Relaxed structures from a DFT study of interstitial H in Y2O3 (Ia-3)

They can include metastable forms, forms that only their symmetry keeps from distorting, and reference structures, such as a clean host or a free molecule. Many lattices were held, and may come from another functional. Learned potentials proposed many of the starting structures, and made any amorphous part.

A supercell with the defect (1 H, 48 O and 32 Y atoms, charge +1), relaxed in r2SCAN:
81
Lattice="0 10.6089 0 0 0 -10.6089 -10.6089 0 0" pbc="T T T"
Y -2.634 2.324 -10.605
Y -7.97 2.992 -10.606
Y -0.018 5.296 -10.607
H -5.57 8.246 -9.723
O -6.813 1.323 -9.557
O -3.804 3.946 -9.558
O -9.133 6.673 -9.579
O -1.47 9.239 -9.57
O -6.191 8.922 -9.353
O -1.043 1.497 -9.231
O -9.571 3.809 -9.231
O -4.342 6.881 -9.239
O -3.938 1.045 -9.136
O -6.682 4.24 -9.114
O -1.406 6.363 -9.114
O -9.16 9.542 -9.141
Y -5.303 2.65 -8.292
Y -10.606 7.955 -8.304
Y -8.301 5.299 -7.959
Y -2.996 5.301 -7.95
Y -2.313 10.608 -7.964
Y -7.647 0.03 -7.918
Y -0.009 2.662 -7.614
Y -5.262 7.903 -7.444
O -9.226 1.04 -6.816
O -1.387 4.268 -6.809
O -6.682 6.319 -6.765
O -3.917 9.566 -6.774
O -6.357 1.494 -6.678
O -4.264 3.804 -6.679
O -9.564 6.796 -6.689
O -1.036 9.119 -6.689
O -1.496 1.378 -6.357
O -9.118 3.925 -6.352
O -6.799 9.223 -6.396
O -3.796 6.665 -6.316
Y -5.298 0.015 -5.293
Y -0.005 0.004 -5.308
Y -7.962 2.321 -5.299
Y -2.648 2.994 -5.305
Y -5.311 5.273 -5.277
Y -0.004 5.303 -5.308
Y -7.973 7.602 -5.298
Y -2.626 8.312 -5.289
O -3.807 1.375 -4.261
O -1.494 6.683 -4.261
O -9.112 9.234 -4.274
O -6.808 3.923 -4.249
O -9.568 1.502 -3.94
O -1.046 3.812 -3.933
O -6.351 6.798 -3.925
O -4.257 9.118 -3.926
O -6.68 1.045 -3.809
O -3.928 4.254 -3.802
O -9.233 6.347 -3.811
O -1.373 9.571 -3.815
Y -5.306 2.66 -3.004
Y -0.01 7.95 -3.011
Y -8.309 0.011 -2.67
Y -2.98 0.005 -2.66
Y -2.312 5.308 -2.653
Y -7.621 5.299 -2.648
Y -0.001 2.659 -2.316
Y -5.307 7.959 -2.318
O -1.372 1.048 -1.491
O -9.235 4.262 -1.486
O -3.93 6.359 -1.486
O -6.702 9.566 -1.493
O -4.242 1.522 -1.394
O -6.352 3.799 -1.371
O -1.045 6.805 -1.377
O -9.599 9.123 -1.4
O -9.11 1.379 -1.053
O -1.499 3.93 -1.051
O -6.801 6.683 -1.039
O -3.83 9.252 -1.033
Y -5.294 0.099 -0.092
Y -8.051 8.267 -0.089
Y -10.606 0.02 -0.002
Y -5.309 5.287 -0.009
Y -2.644 7.63 -0.007

A supercell with the defect (1 H, 48 O and 32 Y atoms, charge +1), relaxed in HSE06:
81
Lattice="0 10.6089 0 0 0 -10.6089 -10.6089 0 0" pbc="T T T"
Y -2.634 2.321 -10.606
H -5.56 8.242 -9.717
O -6.808 1.323 -9.554
O -3.809 3.946 -9.558
O -9.136 6.675 -9.578
O -1.468 9.238 -9.567
O -6.178 8.918 -9.354
O -1.044 1.495 -9.232
O -9.568 3.811 -9.231
O -4.336 6.881 -9.24
O -3.935 1.047 -9.14
O -6.683 4.24 -9.117
O -1.405 6.362 -9.117
O -9.156 9.542 -9.142
Y -5.303 2.652 -8.296
Y -10.606 7.954 -8.306
Y -8.305 5.298 -7.959
Y -2.997 5.299 -7.951
Y -2.309 10.608 -7.963
Y -7.65 0.039 -7.911
Y -0.011 2.663 -7.613
Y -5.26 7.902 -7.441
O -9.226 1.044 -6.811
O -1.389 4.264 -6.808
O -6.684 6.324 -6.761
O -3.916 9.564 -6.768
O -6.361 1.496 -6.677
O -4.262 3.805 -6.68
O -9.563 6.792 -6.69
O -1.038 9.122 -6.688
O -1.493 1.378 -6.358
O -9.125 3.925 -6.354
O -6.795 9.226 -6.399
O -3.799 6.665 -6.321
Y -5.298 0.016 -5.293
Y -0.006 0.004 -5.307
Y -7.964 2.321 -5.296
Y -2.65 2.996 -5.305
Y -5.312 5.274 -5.277
Y -0.005 5.303 -5.308
Y -7.975 7.6 -5.298
Y -2.627 8.314 -5.288
O -3.813 1.376 -4.261
O -1.491 6.684 -4.258
O -9.117 9.234 -4.271
O -6.805 3.924 -4.248
O -9.567 1.499 -3.938
O -1.049 3.815 -3.932
O -6.353 6.797 -3.925
O -4.257 9.121 -3.926
O -6.682 1.048 -3.811
O -3.929 4.253 -3.805
O -9.233 6.348 -3.814
O -1.376 9.569 -3.817
Y -5.307 2.661 -3.006
Y -0.01 7.95 -3.012
Y -8.311 0.01 -2.669
Y -2.984 0.005 -2.663
Y -2.31 5.308 -2.652
Y -7.619 5.3 -2.649
Y -0.002 2.659 -2.314
Y -5.307 7.959 -2.316
O -1.374 1.049 -1.489
O -9.234 4.259 -1.485
O -3.93 6.359 -1.485
O -6.701 9.565 -1.491
O -4.244 1.52 -1.394
O -6.354 3.803 -1.373
O -1.047 6.802 -1.378
O -9.591 9.12 -1.399
O -9.115 1.378 -1.054
O -1.496 3.93 -1.052
O -6.799 6.683 -1.042
O -3.831 9.251 -1.039
Y -5.29 0.098 -0.091
Y -8.048 8.269 -0.087
Y -10.607 0.018 -0.003
Y -7.971 2.994 0.001
Y -5.31 5.288 -0.009
Y -0.017 5.296 0.001
Y -2.644 7.626 -0.008

A supercell with the defect (1 H, 48 O and 32 Y atoms, charge +1), relaxed in PBEsol:
81
Lattice="0 10.6089 0 0 0 -10.6089 -10.6089 0 0" pbc="T T T"
Y -2.635 2.318 -10.605
Y -7.971 2.996 -10.608
Y -0.017 5.296 -10.608
H -5.532 8.199 -9.704
O -6.806 1.321 -9.553
O -3.813 3.948 -9.557
O -9.139 6.675 -9.577
O -1.466 9.238 -9.566
O -6.174 8.904 -9.363
O -1.045 1.492 -9.23
O -9.568 3.815 -9.229
O -4.349 6.892 -9.247
O -3.934 1.049 -9.141
O -6.685 4.236 -9.122
O -1.411 6.365 -9.121
O -9.158 9.54 -9.144
Y -5.304 2.651 -8.299
Y -10.606 7.955 -8.31
Y -2.306 0 -7.962
Y -8.307 5.299 -7.959
Y -3.002 5.302 -7.951
Y -7.648 0.036 -7.912
Y -0.011 2.664 -7.609
Y -5.265 7.908 -7.435
O -9.223 1.045 -6.808
O -1.393 4.267 -6.805
O -6.687 6.323 -6.758
O -3.914 9.567 -6.764
O -6.362 1.493 -6.678
O -4.262 3.81 -6.682
O -9.563 6.79 -6.692
O -1.038 9.126 -6.69
O -1.488 1.382 -6.358
O -9.129 3.924 -6.355
O -6.794 9.226 -6.398
O -3.803 6.668 -6.322
Y -5.299 0.018 -5.292
Y -0.006 0.005 -5.306
Y -7.963 2.319 -5.296
Y -2.65 3.001 -5.305
Y -5.313 5.274 -5.277
Y -0.006 5.304 -5.308
Y -7.976 7.597 -5.298
Y -2.627 8.319 -5.288
O -3.816 1.379 -4.26
O -1.487 6.686 -4.258
O -9.121 9.233 -4.271
O -6.801 3.923 -4.247
O -9.566 1.496 -3.937
O -1.049 3.819 -3.932
O -6.355 6.794 -3.924
O -4.256 9.126 -3.925
O -6.684 1.05 -3.815
O -3.927 4.252 -3.809
O -9.232 6.349 -3.818
O -1.376 9.57 -3.821
Y -5.307 2.66 -3.007
Y -0.009 7.951 -3.015
Y -8.314 0.01 -2.669
Y -2.987 0.006 -2.662
Y -2.307 5.308 -2.653
Y -7.617 5.3 -2.649
Y -0.002 2.659 -2.31
Y -5.307 7.96 -2.313
O -1.375 1.05 -1.484
O -9.233 4.258 -1.48
O -3.928 6.36 -1.482
O -6.702 9.566 -1.492
O -4.243 1.513 -1.393
O -6.356 3.807 -1.374
O -1.047 6.799 -1.38
O -9.591 9.126 -1.4
O -9.119 1.38 -1.055
O -1.493 3.929 -1.053
O -6.796 6.684 -1.045
O -3.831 9.25 -1.042
Y -5.29 0.09 -0.087
Y -8.043 8.272 -0.086
Y -10.606 0.018 -0.002
Y -5.312 5.288 -0.012
Y -2.643 7.626 -0.011

A supercell with the defect (1 H, 48 O and 32 Y atoms, charge +1), relaxed in RPBE:
81
Lattice="0 10.6089 0 0 0 -10.6089 -10.6089 0 0" pbc="T T T"
Y -2.635 2.324 -10.603
Y -7.97 2.99 -10.606
Y -0.017 5.296 -10.606
H -5.55 8.219 -9.717
O -6.821 1.317 -9.561
O -3.799 3.949 -9.563
O -9.125 6.67 -9.583
O -1.479 9.243 -9.573
O -6.18 8.907 -9.361
O -1.039 1.505 -9.234
O -9.574 3.802 -9.233
O -4.343 6.89 -9.244
O -3.941 1.039 -9.129
O -6.68 4.243 -9.108
O -1.402 6.359 -9.108
O -9.162 9.544 -9.134
Y -5.303 2.65 -8.291
Y -10.605 7.955 -8.304
Y -2.314 -0.001 -7.963
Y -8.3 5.299 -7.96
Y -2.996 5.302 -7.951
Y -7.652 0.033 -7.914
Y -0.011 2.664 -7.614
Y -5.261 7.905 -7.441
O -9.23 1.038 -6.821
O -1.386 4.273 -6.815
O -6.681 6.314 -6.773
O -3.919 9.573 -6.779
O -6.356 1.503 -6.674
O -4.268 3.797 -6.676
O -9.569 6.802 -6.687
O -1.032 9.113 -6.686
O -1.502 1.376 -6.352
O -6.804 9.226 -6.395
O -9.115 3.929 -6.349
O -3.791 6.664 -6.314
Y -5.299 0.016 -5.292
Y -0.007 0.005 -5.307
Y -7.963 2.323 -5.297
Y -2.649 2.994 -5.304
Y -5.312 5.274 -5.277
Y -0.004 5.304 -5.308
Y -7.974 7.603 -5.298
Y -2.626 8.313 -5.289
O -3.804 1.374 -4.266
O -6.814 3.927 -4.253
O -1.499 6.681 -4.264
O -9.107 9.238 -4.28
O -9.574 1.508 -3.942
O -1.042 3.807 -3.935
O -6.347 6.807 -3.93
O -4.262 9.112 -3.93
O -6.679 1.042 -3.802
O -3.931 4.259 -3.795
O -9.235 6.343 -3.805
O -1.371 9.576 -3.809
Y -5.307 2.661 -3.004
Y -0.01 7.95 -3.011
Y -8.31 0.01 -2.67
Y -2.981 0.006 -2.661
Y -2.312 5.309 -2.652
Y -7.622 5.3 -2.647
Y -0.001 2.66 -2.315
Y -5.307 7.96 -2.318
O -1.37 1.044 -1.496
O -9.237 4.266 -1.492
O -3.932 6.354 -1.493
O -6.699 9.571 -1.503
O -4.247 1.53 -1.389
O -6.348 3.793 -1.368
O -1.04 6.812 -1.374
O -9.602 9.116 -1.397
O -9.105 1.376 -1.048
O -1.505 3.933 -1.046
O -6.807 6.679 -1.037
O -3.82 9.256 -1.034
Y -5.295 0.098 -0.092
Y -8.049 8.267 -0.089
Y -10.606 0.02 0
Y -5.309 5.287 -0.01
Y -2.643 7.631 -0.009
